Relaxed structures: Al0.125Ga0.875As0.5625P0.4375/GaAs0.9375P0.0625 on GaAs(001)

Each layer is strained to the substrate's lattice, and an alloy is one quasirandom cell.

A superlattice of the two layers (Al4As38Ga44P10), relaxed in r2SCAN:
96
Lattice="7.9917 0 0 0 7.9917 0 0 0 33.2877" pbc="T T T"
Ga 0.003 3.976 0.641
Ga 3.994 3.993 0.639
Ga 4.034 0.002 0.68
Al 7.95 0.017 0.686
P 5.988 0.013 2.036
As 5.99 3.987 2.036
As 2.001 0.01 2.055
As 2.003 3.987 2.057
Ga 5.953 1.957 3.413
Al 5.99 6.04 3.374
Ga 2.046 1.996 3.481
Ga 2 5.996 3.455
P 4.024 1.991 4.801
As 7.971 1.991 4.815
As 4.024 5.998 4.815
As 7.962 6.001 4.817
Ga 7.941 0.003 6.229
Ga 4.045 0.054 6.175
Ga 4.052 3.941 6.166
Ga 7.935 3.993 6.215
As 2.014 0.016 7.548
As 2.014 3.98 7.546
P 5.976 0.015 7.555
P 5.976 3.98 7.552
Ga 5.942 5.992 8.846
Ga 5.988 2 8.892
Ga 2.051 5.998 8.924
Ga 2.001 1.993 8.968
P 4.017 1.993 10.241
P 7.969 1.99 10.238
P 4.021 5.999 10.241
As 7.969 6.001 10.244
Ga 4.012 3.992 11.536
Ga 4.048 0.003 11.565
Al 7.937 0.054 11.613
Ga 7.98 3.94 11.577
As 2.012 0.016 12.941
As 2.015 3.981 12.948
P 5.977 0.018 12.961
As 5.98 3.985 12.974
Ga 5.937 1.955 14.348
Ga 2.003 5.998 14.329
Al 5.988 6.045 14.3
Ga 2.058 1.994 14.375
P 4.003 1.988 15.734
As 7.987 1.99 15.709
As 4.004 6.002 15.724
As 7.983 6.004 15.712
Ga 0.003 0.005 17.123
Ga 3.992 0.045 17.101
Ga 4.005 3.949 17.082
Ga 7.985 3.993 17.107
As 2.002 0.011 18.519
As 5.99 0.01 18.515
As 2.004 3.984 18.497
As 5.99 3.986 18.512
Ga 1.991 2.002 19.93
Ga 6 1.998 19.932
Ga 2.006 5.989 19.901
Ga 5.986 5.993 19.908
As 0 2 21.35
As 3.995 2 21.325
As 0.002 5.992 21.307
As 3.994 5.992 21.318
Ga 3.995 -0.001 22.723
Ga 0 4.012 22.743
Ga 3.996 3.997 22.725
Ga 0.001 7.975 22.739
As 2.007 4.006 24.141
As 5.984 4.006 24.141
As 2.007 7.982 24.14
As 5.985 7.981 24.14
Ga 2.002 1.998 25.531
Ga 5.99 1.999 25.531
Ga 2.046 5.994 25.566
Ga 5.946 5.993 25.568
As 0.001 2 26.931
As 3.995 1.999 26.94
As 0.001 5.992 26.926
P 3.995 5.992 26.932
Ga 0.004 4 28.334
Ga 3.992 4.046 28.303
Ga 3.997 7.941 28.297
Ga -0.001 7.988 28.327
As 2.006 4.007 29.737
As 5.986 4.009 29.721
As 2.005 7.98 29.717
As 5.987 7.979 29.719
Ga 2.01 1.987 31.122
Ga 5.983 1.999 31.11
Ga 5.999 5.993 31.143
Ga 1.994 6.003 31.151
As 4.001 1.988 32.536
As 7.988 1.983 32.516
As 4.001 6.003 32.545
As 7.988 6.005 32.565
